Relaxed structures from a DFT study of these cases:
- a single Cu adatom on 4H-SiC(0001), with one H on each top Si atom
- a 2-atom Cu cluster on 4H-SiC(0001), with one H on each top Si atom
- a 3-atom Cu cluster on 4H-SiC(0001), with one H on each top Si atom
- a 4-atom Cu cluster on 4H-SiC(0001), with one H on each top Si atom
- a 5-atom Cu cluster on 4H-SiC(0001), with one H on each top Si atom
- a 6-atom Cu cluster on 4H-SiC(0001), with one H on each top Si atom

They can include metastable forms and reference structures, such as a clean host or a free molecule. Learned potentials proposed many of the starting structures, and made any amorphous part.

A slab (C48Cu6H24Si48), relaxed in r2SCAN+rVV10 with the first 36 atoms held:
126
Lattice="10.6518 0 0 -5.3259 9.2248 0 0 0 29.3" pbc="T T F"
H 0 0 2
H 5.326 0 2
H 2.663 1.537 2
H 7.989 1.537 2
H 0 3.075 2
H 5.326 3.075 2
H -2.663 4.612 2
H 2.663 4.612 2
H 0 6.15 2
H 5.326 6.15 2
H -2.663 7.687 2
H 2.663 7.687 2
C 0 0 3.098
C 5.326 0 3.098
C 2.663 1.537 3.098
C 7.989 1.537 3.098
C 0 3.075 3.098
C 5.326 3.075 3.098
C -2.663 4.612 3.098
C 2.663 4.612 3.098
C 0 6.15 3.098
C 5.326 6.15 3.098
C -2.663 7.687 3.098
C 2.663 7.687 3.098
Si 3.551 0 3.729
Si 8.876 0 3.729
Si 0.888 1.537 3.729
Si 6.214 1.537 3.729
Si -1.775 3.075 3.729
Si 3.551 3.075 3.729
Si 0.888 4.612 3.729
Si 6.214 4.612 3.729
Si -1.775 6.15 3.729
Si 3.551 6.15 3.729
Si -4.438 7.687 3.729
Si 0.888 7.687 3.729
C 3.552 0.001 5.623
C 8.879 0.002 5.613
C 0.896 1.537 5.619
C 6.212 1.537 5.623
C -1.773 3.073 5.613
C 3.552 3.074 5.623
C 0.888 4.615 5.613
C 6.21 4.606 5.619
C -1.778 6.149 5.613
C 3.548 6.151 5.613
C -4.438 7.684 5.613
C 0.884 7.694 5.619
Si 7.99 1.537 6.243
Si 0.004 3.076 6.238
Si 2.663 4.613 6.243
Si 7.988 4.608 6.238
Si 5.323 6.147 6.238
Si -0.003 6.153 6.238
Si -2.663 7.687 6.243
Si 2.662 7.692 6.238
Si -5.321 9.223 6.238
Si 5.323 0.006 6.262
Si 2.67 1.537 6.262
Si 5.323 3.069 6.262
C 7.992 1.538 8.123
C 0.006 3.077 8.115
C 2.662 4.615 8.123
C 7.988 4.606 8.115
C 5.321 6.146 8.115
C -0.005 6.154 8.115
C -2.664 7.685 8.123
C 2.662 7.694 8.115
C -5.319 9.222 8.115
C 5.322 0.008 8.163
C 2.672 1.538 8.163
C 5.322 3.067 8.163
Si -0.877 1.537 8.74
Si -0.887 4.612 8.743
Si 7.096 6.141 8.74
Si 1.77 6.159 8.74
Si 4.439 7.687 8.743
Si 7.107 0.004 8.769
Si 4.439 1.538 8.843
Si 1.777 3.082 8.769
Si 7.107 3.071 8.768
Si 4.432 4.615 8.768
Si -0.894 7.685 8.769
Si -3.55 9.218 8.769
C -0.866 1.537 10.617
C -0.888 4.612 10.626
C 7.091 6.131 10.616
C 1.765 6.168 10.617
C 4.438 7.687 10.626
C 7.116 0.005 10.662
C 1.772 3.09 10.662
C 7.116 3.071 10.662
C 4.428 4.623 10.662
C -0.898 7.677 10.663
C -3.554 9.21 10.663
C 4.438 1.537 10.831
Si -2.654 4.615 11.25
Si 5.324 6.159 11.25
Si 8.018 1.538 11.252
Si -0.006 3.082 11.25
Si 2.649 4.637 11.252
Si -0.002 6.141 11.25
Si -2.677 7.662 11.252
Si 2.672 7.685 11.25
Si 5.319 9.218 11.25
Si 2.599 1.538 11.384
Si 5.358 3.131 11.383
Si 0.032 9.169 11.383
H -0.04 3.095 12.743
H -2.626 4.637 12.742
H 0.004 6.104 12.743
H 5.33 6.194 12.742
H 2.701 7.662 12.743
H 5.285 9.205 12.743
H 1.794 1.539 12.755
H 8.551 1.543 12.759
H 5.76 3.825 12.756
H 2.386 5.101 12.759
H -2.945 7.197 12.759
H 0.436 8.474 12.754
Cu 7.126 1.535 13.473
Cu 3.091 3.863 13.472
Cu -2.233 8.431 13.474
Cu 5.115 0.361 13.738
Cu 3.081 1.534 13.739
Cu 5.115 2.71 13.741

A slab (C48Cu6H24Si48), relaxed in r2SCAN+rVV10 with the first 36 atoms held:
126
Lattice="10.6518 0 0 -5.3259 9.2248 0 0 0 29.3" pbc="T T F"
H 0 0 2
H 5.326 0 2
H 2.663 1.537 2
H 7.989 1.537 2
H 0 3.075 2
H 5.326 3.075 2
H -2.663 4.612 2
H 2.663 4.612 2
H 0 6.15 2
H 5.326 6.15 2
H -2.663 7.687 2
H 2.663 7.687 2
C 0 0 3.098
C 5.326 0 3.098
C 2.663 1.537 3.098
C 7.989 1.537 3.098
C 0 3.075 3.098
C 5.326 3.075 3.098
C -2.663 4.612 3.098
C 2.663 4.612 3.098
C 0 6.15 3.098
C 5.326 6.15 3.098
C -2.663 7.687 3.098
C 2.663 7.687 3.098
Si 3.551 0 3.729
Si 8.876 0 3.729
Si 0.888 1.537 3.729
Si 6.214 1.537 3.729
Si -1.775 3.075 3.729
Si 3.551 3.075 3.729
Si 0.888 4.612 3.729
Si 6.214 4.612 3.729
Si -1.775 6.15 3.729
Si 3.551 6.15 3.729
Si -4.438 7.687 3.729
Si 0.888 7.687 3.729
C 3.551 0 5.619
C 8.879 0 5.616
C 0.89 1.537 5.62
C 6.213 1.536 5.617
C -1.774 3.075 5.612
C 3.55 3.073 5.62
C 0.887 4.614 5.616
C 6.213 4.61 5.616
C 3.55 6.149 5.612
C -1.776 6.151 5.617
C -4.437 7.687 5.617
C 0.887 7.689 5.617
Si 0.003 0 6.247
Si 5.325 0 6.249
Si 7.99 1.539 6.241
Si 0 3.075 6.243
Si 5.325 3.072 6.247
Si -2.663 4.611 6.241
Si 2.662 4.613 6.243
Si 5.324 6.149 6.241
Si -0.001 6.152 6.245
Si -2.663 7.689 6.248
Si 2.664 7.686 6.242
Si 2.665 1.534 6.255
C 0.003 0 8.134
C 5.326 -0.001 8.136
C 2.666 1.532 8.148
C 7.991 1.54 8.12
C 0 3.077 8.123
C 5.324 3.072 8.134
C 2.661 4.613 8.123
C 7.989 4.61 8.121
C 5.323 6.149 8.12
C -0.002 6.153 8.13
C -2.662 7.687 8.136
C 2.665 7.685 8.121
Si 7.108 0 8.751
Si -0.887 1.541 8.758
Si 4.444 1.534 8.784
Si 1.774 3.078 8.762
Si 7.102 3.074 8.76
Si -0.889 4.614 8.759
Si 4.435 4.614 8.758
Si 7.097 6.144 8.751
Si 1.774 6.151 8.76
Si -0.888 7.688 8.774
Si 4.439 7.686 8.76
Si -3.551 9.218 8.784
C 7.116 0.001 10.627
C -0.888 1.545 10.648
C 1.772 3.081 10.641
C -0.892 4.618 10.649
C 4.431 4.617 10.648
C 7.092 6.138 10.627
C 1.772 6.156 10.649
C 4.45 1.535 10.703
C 7.102 3.073 10.654
C -0.888 7.688 10.681
C 4.439 7.685 10.654
C -3.554 9.213 10.703
Si 10.633 0.009 11.272
Si 7.99 1.535 11.265
Si 2.654 1.552 11.308
Si 0 3.084 11.266
Si 5.328 3.096 11.272
Si 2.655 4.616 11.267
Si 7.986 4.613 11.264
Si 0.004 6.143 11.281
Si 5.327 6.148 11.266
Si -2.666 7.655 11.284
Si 2.664 7.69 11.264
Si 0.029 9.211 11.284
H 10.557 0.025 12.807
H 7.984 1.52 12.757
H 2.572 1.693 12.801
H 0.001 3.082 12.764
H 5.35 3.169 12.807
H 2.657 4.614 12.764
H 7.977 4.624 12.754
H 0.009 6.134 12.772
H 5.344 6.145 12.757
H -2.691 7.142 12.763
H 2.659 7.704 12.754
H 0.486 8.978 12.763
Cu 4.73 0.379 13.741
Cu -2.694 8.391 13.74
Cu 0.9 0.839 14.067
Cu 4.149 2.714 14.07
Cu 1.851 2.942 14.804
Cu 2.98 0.985 15.107

A slab (C48Cu6H24Si48), relaxed in r2SCAN+rVV10 with the first 36 atoms held:
126
Lattice="10.6518 0 0 -5.3259 9.2248 0 0 0 29.3" pbc="T T F"
H 0 0 2
H 5.326 0 2
H 2.663 1.537 2
H 7.989 1.537 2
H 0 3.075 2
H 5.326 3.075 2
H -2.663 4.612 2
H 2.663 4.612 2
H 0 6.15 2
H 5.326 6.15 2
H -2.663 7.687 2
H 2.663 7.687 2
C 0 0 3.098
C 5.326 0 3.098
C 2.663 1.537 3.098
C 7.989 1.537 3.098
C 0 3.075 3.098
C 5.326 3.075 3.098
C -2.663 4.612 3.098
C 2.663 4.612 3.098
C 0 6.15 3.098
C 5.326 6.15 3.098
C -2.663 7.687 3.098
C 2.663 7.687 3.098
Si 3.551 0 3.729
Si 8.876 0 3.729
Si 0.888 1.537 3.729
Si 6.214 1.537 3.729
Si -1.775 3.075 3.729
Si 3.551 3.075 3.729
Si 0.888 4.612 3.729
Si 6.214 4.612 3.729
Si -1.775 6.15 3.729
Si 3.551 6.15 3.729
Si -4.438 7.687 3.729
Si 0.888 7.687 3.729
C 8.879 0 5.619
C 0.886 1.535 5.619
C 6.214 1.537 5.612
C -1.776 3.076 5.616
C 3.549 3.072 5.616
C 0.887 4.611 5.613
C 6.213 4.613 5.617
C 3.552 6.15 5.617
C -1.776 6.151 5.617
C -4.438 7.687 5.618
C 0.89 7.687 5.616
C -1.776 9.224 5.617
Si 5.326 0 6.24
Si 2.66 1.534 6.248
Si 7.988 1.537 6.243
Si -0.001 3.075 6.243
Si 5.325 3.072 6.241
Si -2.664 4.613 6.245
Si 2.661 4.611 6.24
Si 0.001 6.148 6.241
Si 5.326 6.15 6.247
Si -2.665 7.686 6.248
Si 2.665 7.686 6.247
Si -5.324 9.221 6.254
C 5.326 0.001 8.12
C 2.659 1.534 8.135
C 7.988 1.537 8.122
C -0.002 3.075 8.123
C 5.325 3.07 8.12
C 2.66 4.611 8.119
C 7.987 4.614 8.13
C 0.002 6.147 8.122
C 5.326 6.148 8.134
C -2.664 7.685 8.136
C 2.665 7.686 8.133
C 5.328 9.218 8.146
Si 4.433 4.604 8.749
Si 7.1 0.001 8.756
Si 4.437 1.534 8.76
Si 9.761 1.538 8.761
Si 1.771 3.076 8.759
Si 7.099 3.074 8.759
Si -0.889 4.612 8.76
Si 1.775 6.146 8.761
Si 7.099 6.147 8.772
Si -0.882 7.686 8.75
Si 4.437 7.679 8.781
Si -3.547 9.22 8.784
C 7.1 0.006 10.646
C 9.759 1.542 10.64
C 7.097 3.078 10.648
C -0.892 4.617 10.649
C 4.429 4.598 10.624
C -0.875 7.687 10.627
C 4.438 1.534 10.654
C 1.766 3.079 10.65
C 1.776 6.146 10.655
C 7.098 6.148 10.679
C 4.435 7.675 10.695
C -3.541 9.22 10.705
Si 10.64 0.012 11.308
Si 7.988 1.543 11.265
Si 2.664 1.557 11.271
Si -0.01 3.077 11.267
Si 5.324 3.075 11.263
Si 2.665 4.609 11.265
Si 7.991 4.604 11.28
Si 5.319 6.119 11.278
Si 0.001 6.151 11.264
Si -2.635 7.67 11.284
Si 2.646 7.696 11.269
Si 0.001 9.221 11.264
H 10.533 0.132 12.801
H 7.987 1.536 12.762
H 2.703 1.643 12.807
H -0.012 3.07 12.766
H 5.315 3.088 12.753
H 2.688 4.608 12.757
H 7.995 4.595 12.771
H 5.287 5.641 12.762
H -0.004 6.167 12.754
H -2.178 7.42 12.761
H 2.601 7.728 12.806
H -0.003 9.205 12.756
Cu -3.252 8.054 13.737
Cu 5.283 6.878 13.769
Cu 1.538 1.174 14.052
Cu 3.595 8.602 14.065
Cu -0.738 1.46 14.809
Cu -4.979 8.701 15.118

A slab (C48Cu6H24Si48), relaxed in r2SCAN+rVV10 with the first 36 atoms held:
126
Lattice="10.6518 0 0 -5.3259 9.2248 0 0 0 29.3" pbc="T T F"
H 0 0 2
H 5.326 0 2
H 2.663 1.537 2
H 7.989 1.537 2
H 0 3.075 2
H 5.326 3.075 2
H -2.663 4.612 2
H 2.663 4.612 2
H 0 6.15 2
H 5.326 6.15 2
H -2.663 7.687 2
H 2.663 7.687 2
C 0 0 3.098
C 5.326 0 3.098
C 2.663 1.537 3.098
C 7.989 1.537 3.098
C 0 3.075 3.098
C 5.326 3.075 3.098
C -2.663 4.612 3.098
C 2.663 4.612 3.098
C 0 6.15 3.098
C 5.326 6.15 3.098
C -2.663 7.687 3.098
C 2.663 7.687 3.098
Si 3.551 0 3.729
Si 8.876 0 3.729
Si 0.888 1.537 3.729
Si 6.214 1.537 3.729
Si -1.775 3.075 3.729
Si 3.551 3.075 3.729
Si 0.888 4.612 3.729
Si 6.214 4.612 3.729
Si -1.775 6.15 3.729
Si 3.551 6.15 3.729
Si -4.438 7.687 3.729
Si 0.888 7.687 3.729
C 3.551 -0.001 5.617
C 8.876 0.001 5.616
C 0.888 1.536 5.615
C 6.213 1.538 5.617
C -1.775 3.075 5.617
C 3.552 3.074 5.617
C 0.889 4.612 5.616
C 6.213 4.612 5.617
C -1.776 6.149 5.615
C 3.551 6.15 5.618
C 0.888 7.688 5.615
C 6.213 7.686 5.617
Si 0 0 6.245
Si 5.327 0.001 6.246
Si 2.664 1.538 6.245
Si 7.988 1.538 6.248
Si 0.002 3.074 6.242
Si 5.327 3.076 6.25
Si -2.664 4.612 6.244
Si 2.665 4.611 6.246
Si 5.326 6.148 6.248
Si 0 6.151 6.24
Si -2.663 7.687 6.245
Si 2.663 7.69 6.244
C 0 -0.001 8.127
C 5.327 0 8.128
C 2.663 1.537 8.127
C 7.988 1.539 8.132
C 0.003 3.073 8.126
C 5.327 3.075 8.135
C -2.662 4.613 8.128
C 2.664 4.612 8.131
C 5.325 6.147 8.134
C 0 6.152 8.121
C -2.663 7.686 8.129
C 2.664 7.691 8.127
Si -0.883 4.612 8.75
Si 1.776 0 8.762
Si 7.1 0.004 8.768
Si -0.887 1.537 8.762
Si 4.439 1.538 8.77
Si 1.778 3.073 8.76
Si 7.099 3.075 8.773
Si 4.441 4.607 8.779
Si -3.552 6.15 8.761
Si 1.775 6.155 8.751
Si -0.887 7.689 8.761
Si 4.439 7.687 8.764
C 4.434 1.528 10.648
C -0.876 4.613 10.64
C 1.771 6.16 10.639
C 7.1 0.005 10.665
C -0.882 1.536 10.652
C 1.777 3.072 10.662
C 7.107 3.078 10.667
C 4.436 4.609 10.68
C 7.1 6.15 10.661
C -0.888 7.685 10.653
C 4.438 7.689 10.656
C -3.553 9.221 10.651
Si -2.652 4.612 11.22
Si 2.655 4.621 11.225
Si 0.002 -0.001 11.272
Si 5.319 0.004 11.279
Si 2.671 1.527 11.274
Si 7.995 1.542 11.281
Si -0.001 3.072 11.267
Si 5.32 6.149 11.28
Si 0 6.153 11.262
Si -2.661 7.69 11.272
Si 2.663 7.691 11.27
Si 5.323 3.049 11.388
H 0.003 0.001 12.762
H 2.647 1.515 12.766
H 8.024 1.545 12.773
H -0.01 3.088 12.761
H -2.462 4.721 12.754
H 2.451 4.753 12.755
H 0.007 6.136 12.754
H 5.329 6.173 12.776
H -2.664 7.684 12.763
H 2.661 7.665 12.761
H -0.018 9.218 12.77
Cu 5.318 3.009 13.595
Cu 3.259 4.103 14.048
Cu 7.303 4.229 14.072
Cu 5.261 4.694 15.25
Cu 4.154 2.616 15.648
Cu 6.48 2.683 15.659
H 5.347 1.57 16.106

A slab (C48Cu6H24Si48), relaxed in PBEsol with the first 36 atoms held:
126
Lattice="10.6518 0 0 -5.3259 9.2248 0 0 0 29.3" pbc="T T F"
H 0 0 2
H 5.326 0 2
H 2.663 1.537 2
H 7.989 1.537 2
H 0 3.075 2
H 5.326 3.075 2
H -2.663 4.612 2
H 2.663 4.612 2
H 0 6.15 2
H 5.326 6.15 2
H -2.663 7.687 2
H 2.663 7.687 2
C 0 0 3.098
C 5.326 0 3.098
C 2.663 1.537 3.098
C 7.989 1.537 3.098
C 0 3.075 3.098
C 5.326 3.075 3.098
C -2.663 4.612 3.098
C 2.663 4.612 3.098
C 0 6.15 3.098
C 5.326 6.15 3.098
C -2.663 7.687 3.098
C 2.663 7.687 3.098
Si 3.551 0 3.729
Si 8.876 0 3.729
Si 0.888 1.537 3.729
Si 6.214 1.537 3.729
Si -1.775 3.075 3.729
Si 3.551 3.075 3.729
Si 0.888 4.612 3.729
Si 6.214 4.612 3.729
Si -1.775 6.15 3.729
Si 3.551 6.15 3.729
Si -4.438 7.687 3.729
Si 0.888 7.687 3.729
C 3.552 0.001 5.623
C 8.879 0.002 5.613
C 0.896 1.537 5.62
C 6.212 1.537 5.623
C -1.773 3.073 5.613
C 3.552 3.073 5.623
C 0.889 4.615 5.613
C 6.21 4.605 5.62
C -1.778 6.149 5.613
C 3.548 6.151 5.613
C -4.437 7.684 5.613
C 0.884 7.694 5.62
Si 7.99 1.537 6.245
Si 0.005 3.076 6.239
Si 2.663 4.613 6.244
Si 7.988 4.608 6.239
Si 5.323 6.147 6.239
Si -0.003 6.153 6.239
Si -2.663 7.687 6.245
Si 2.662 7.692 6.239
Si -5.321 9.223 6.239
Si 5.323 0.006 6.265
Si 2.671 1.537 6.265
Si 5.322 3.068 6.265
C 7.992 1.537 8.126
C 0.007 3.078 8.118
C 2.662 4.615 8.126
C 7.989 4.605 8.118
C 5.32 6.146 8.118
C -0.005 6.154 8.118
C -2.664 7.685 8.126
C 2.663 7.694 8.118
C -5.319 9.222 8.118
C 5.321 0.008 8.166
C 2.673 1.537 8.166
C 5.321 3.066 8.166
Si -0.877 1.537 8.742
Si -0.887 4.612 8.748
Si 7.096 6.141 8.742
Si 1.77 6.159 8.742
Si 4.438 7.687 8.748
Si 7.107 0.004 8.772
Si 1.776 3.081 8.772
Si 7.107 3.071 8.772
Si 4.433 4.615 8.772
Si -0.893 7.684 8.772
Si -3.55 9.218 8.772
Si 4.439 1.537 8.85
C -0.865 1.537 10.619
C -0.887 4.612 10.634
C 7.09 6.13 10.619
C 1.764 6.169 10.619
C 4.439 7.687 10.634
C 7.114 0.004 10.667
C 1.773 3.087 10.667
C 7.114 3.071 10.667
C 4.429 4.621 10.667
C -0.897 7.679 10.666
C -3.553 9.212 10.666
C 4.439 1.537 10.835
Si 8.019 1.537 11.252
Si -0.005 3.08 11.256
Si -2.656 4.615 11.256
Si 2.648 4.638 11.252
Si -0.001 6.143 11.256
Si 5.325 6.157 11.256
Si -2.678 7.661 11.251
Si 2.67 7.685 11.256
Si 5.321 9.22 11.256
Si 2.601 1.537 11.395
Si 5.357 3.128 11.395
Si 0.031 9.171 11.395
H 1.757 1.537 12.782
H 8.575 1.537 12.778
H -0.037 3.083 12.763
H 5.779 3.86 12.782
H -2.636 4.641 12.763
H 2.367 5.12 12.778
H 0.012 6.113 12.763
H 5.338 6.187 12.763
H -2.955 7.18 12.778
H 2.689 7.659 12.763
H 0.452 8.44 12.782
H 5.289 9.217 12.763
Cu 7.121 1.539 13.433
Cu 3.097 3.863 13.434
Cu -2.229 8.441 13.433
Cu 5.117 0.364 13.717
Cu 3.082 1.539 13.717
Cu 5.117 2.714 13.717

A slab (C48Cu6H24Si48), relaxed in rev-vdW-DF2 with the first 36 atoms held:
126
Lattice="10.6518 0 0 -5.3259 9.2248 0 0 0 29.3" pbc="T T F"
H 0 0 2
H 5.326 0 2
H 2.663 1.537 2
H 7.989 1.537 2
H 0 3.075 2
H 5.326 3.075 2
H -2.663 4.612 2
H 2.663 4.612 2
H 0 6.15 2
H 5.326 6.15 2
H -2.663 7.687 2
H 2.663 7.687 2
C 0 0 3.098
C 5.326 0 3.098
C 2.663 1.537 3.098
C 7.989 1.537 3.098
C 0 3.075 3.098
C 5.326 3.075 3.098
C -2.663 4.612 3.098
C 2.663 4.612 3.098
C 0 6.15 3.098
C 5.326 6.15 3.098
C -2.663 7.687 3.098
C 2.663 7.687 3.098
Si 3.551 0 3.729
Si 8.876 0 3.729
Si 0.888 1.537 3.729
Si 6.214 1.537 3.729
Si -1.775 3.075 3.729
Si 3.551 3.075 3.729
Si 0.888 4.612 3.729
Si 6.214 4.612 3.729
Si -1.775 6.15 3.729
Si 3.551 6.15 3.729
Si -4.438 7.687 3.729
Si 0.888 7.687 3.729
C 3.552 0.002 5.631
C 8.879 0.002 5.62
C 0.896 1.537 5.628
C 6.212 1.537 5.631
C -1.772 3.073 5.62
C 3.552 3.073 5.631
C 0.889 4.615 5.62
C 6.21 4.605 5.628
C -1.778 6.149 5.62
C 3.548 6.151 5.62
C 0.884 7.694 5.628
C 6.214 7.684 5.62
Si 5.322 0.007 6.278
Si 2.671 1.537 6.278
Si 7.99 1.537 6.256
Si 0.005 3.076 6.251
Si 5.322 3.068 6.278
Si 2.663 4.613 6.256
Si 7.988 4.607 6.251
Si 5.322 6.146 6.251
Si -0.004 6.153 6.251
Si -2.663 7.686 6.256
Si 2.662 7.692 6.251
Si -5.321 9.223 6.251
C 7.993 1.537 8.143
C 0.007 3.078 8.135
C 2.661 4.615 8.143
C 7.988 4.604 8.135
C 5.32 6.145 8.135
C -0.006 6.154 8.135
C -2.665 7.684 8.143
C 2.663 7.695 8.135
C -5.319 9.221 8.135
C 5.321 0.009 8.188
C 2.673 1.537 8.188
C 5.321 3.066 8.188
Si 7.108 0.005 8.795
Si -0.876 1.537 8.763
Si 1.776 3.083 8.795
Si 7.108 3.07 8.795
Si -0.887 4.612 8.769
Si 4.431 4.616 8.795
Si 7.096 6.139 8.763
Si 1.77 6.16 8.763
Si -0.895 7.684 8.795
Si 4.439 7.687 8.769
Si -3.549 9.216 8.795
Si 4.439 1.537 8.878
C -0.862 1.537 10.643
C 7.089 6.128 10.643
C 1.763 6.172 10.643
C 7.117 0.007 10.696
C 1.774 3.092 10.696
C 7.117 3.067 10.697
C -0.887 4.612 10.659
C 4.424 4.622 10.697
C -0.901 7.677 10.697
C 4.439 7.687 10.659
C -3.552 9.208 10.697
C 4.439 1.537 10.893
Si 8.025 1.537 11.291
Si -0.006 3.081 11.29
Si -2.654 4.615 11.29
Si 2.645 4.643 11.291
Si -0.002 6.141 11.29
Si 5.324 6.158 11.29
Si -2.68 7.657 11.292
Si 2.672 7.684 11.29
Si 5.32 9.219 11.29
Si 2.594 1.538 11.422
Si 5.361 3.135 11.423
Si 0.035 9.164 11.422
H 1.818 1.538 12.796
H 8.556 1.534 12.793
H -0.043 3.088 12.792
H 5.749 3.808 12.796
H -2.63 4.643 12.792
H 2.377 5.102 12.793
H 0.01 6.106 12.792
H 5.336 6.194 12.792
H -2.946 7.196 12.793
H 2.696 7.657 12.792
H 0.424 8.493 12.796
H 5.283 9.211 12.792
Cu 7.143 1.537 13.59
Cu 3.085 3.879 13.591
Cu -2.24 8.42 13.592
Cu 5.122 0.353 13.883
Cu 3.071 1.537 13.883
Cu 5.122 2.722 13.882

A slab (C48Cu6H24Si48), relaxed in PBEsol with the first 36 atoms held:
126
Lattice="10.6518 0 0 -5.3259 9.2248 0 0 0 29.3" pbc="T T F"
H 0 0 2
H 5.326 0 2
H 2.663 1.537 2
H 7.989 1.537 2
H 0 3.075 2
H 5.326 3.075 2
H -2.663 4.612 2
H 2.663 4.612 2
H 0 6.15 2
H 5.326 6.15 2
H -2.663 7.687 2
H 2.663 7.687 2
C 0 0 3.098
C 5.326 0 3.098
C 2.663 1.537 3.098
C 7.989 1.537 3.098
C 0 3.075 3.098
C 5.326 3.075 3.098
C -2.663 4.612 3.098
C 2.663 4.612 3.098
C 0 6.15 3.098
C 5.326 6.15 3.098
C -2.663 7.687 3.098
C 2.663 7.687 3.098
Si 3.551 0 3.729
Si 8.876 0 3.729
Si 0.888 1.537 3.729
Si 6.214 1.537 3.729
Si -1.775 3.075 3.729
Si 3.551 3.075 3.729
Si 0.888 4.612 3.729
Si 6.214 4.612 3.729
Si -1.775 6.15 3.729
Si 3.551 6.15 3.729
Si -4.438 7.687 3.729
Si 0.888 7.687 3.729
C 3.551 0 5.619
C 8.879 0 5.617
C 0.891 1.537 5.62
C 6.213 1.536 5.618
C -1.774 3.075 5.613
C 3.55 3.072 5.62
C 0.887 4.614 5.617
C 6.213 4.61 5.617
C 3.55 6.149 5.613
C -1.776 6.151 5.618
C -4.437 7.687 5.618
C 0.888 7.688 5.618
Si 0.004 0 6.249
Si 7.99 1.538 6.241
Si 0.001 3.075 6.244
Si 5.324 3.072 6.249
Si -2.662 4.611 6.243
Si 2.662 4.612 6.244
Si 5.325 6.149 6.241
Si -0.001 6.152 6.248
Si 2.665 7.686 6.243
Si 5.324 0 6.25
Si 2.665 1.534 6.256
Si -2.662 7.689 6.25
C 0.005 0 8.137
C 5.325 -0.001 8.139
C 7.99 1.539 8.121
C 0.001 3.076 8.126
C 5.324 3.071 8.137
C -2.662 4.609 8.124
C 2.662 4.612 8.125
C 5.324 6.15 8.121
C -0.001 6.152 8.134
C -2.661 7.688 8.139
C 2.666 7.685 8.124
C 2.667 1.531 8.151
Si 7.108 0 8.753
Si -0.888 1.541 8.759
Si 4.444 1.534 8.789
Si 1.775 3.075 8.766
Si 7.102 3.073 8.762
Si -0.888 4.613 8.764
Si 4.436 4.614 8.759
Si 7.098 6.144 8.753
Si 1.776 6.15 8.764
Si -0.888 7.688 8.778
Si 4.44 7.686 8.762
Si -3.55 9.218 8.789
C 7.115 0.001 10.629
C -0.889 1.547 10.649
C 1.774 3.078 10.646
C 4.431 4.619 10.649
C 7.094 6.139 10.629
C 4.45 1.535 10.71
C 7.102 3.073 10.656
C -0.89 4.617 10.656
C 1.774 6.154 10.656
C -0.887 7.687 10.685
C 4.44 7.686 10.656
C -3.554 9.213 10.71
Si 10.631 0.012 11.275
Si 7.989 1.535 11.268
Si 2.655 1.552 11.338
Si 0.003 3.08 11.272
Si 5.326 3.099 11.275
Si 2.657 4.612 11.272
Si 7.986 4.613 11.267
Si 0.005 6.143 11.286
Si 5.329 6.149 11.268
Si -2.664 7.654 11.296
Si 2.664 7.691 11.267
Si 0.03 9.209 11.296
H 10.502 0.003 12.83
H 7.983 1.517 12.772
H 0.025 3.056 12.791
H 5.399 3.206 12.83
H 2.667 4.582 12.791
H 7.971 4.629 12.77
H 0.008 6.136 12.79
H 5.347 6.144 12.772
H -2.675 7.074 12.788
H 2.658 7.711 12.77
H 0.538 8.93 12.788
H 2.542 1.751 12.873
Cu 4.725 0.399 13.642
Cu -2.707 8.408 13.642
Cu 0.91 0.907 13.842
Cu 4.086 2.74 13.842
Cu 1.823 2.992 14.67
Cu 2.953 1.035 14.975
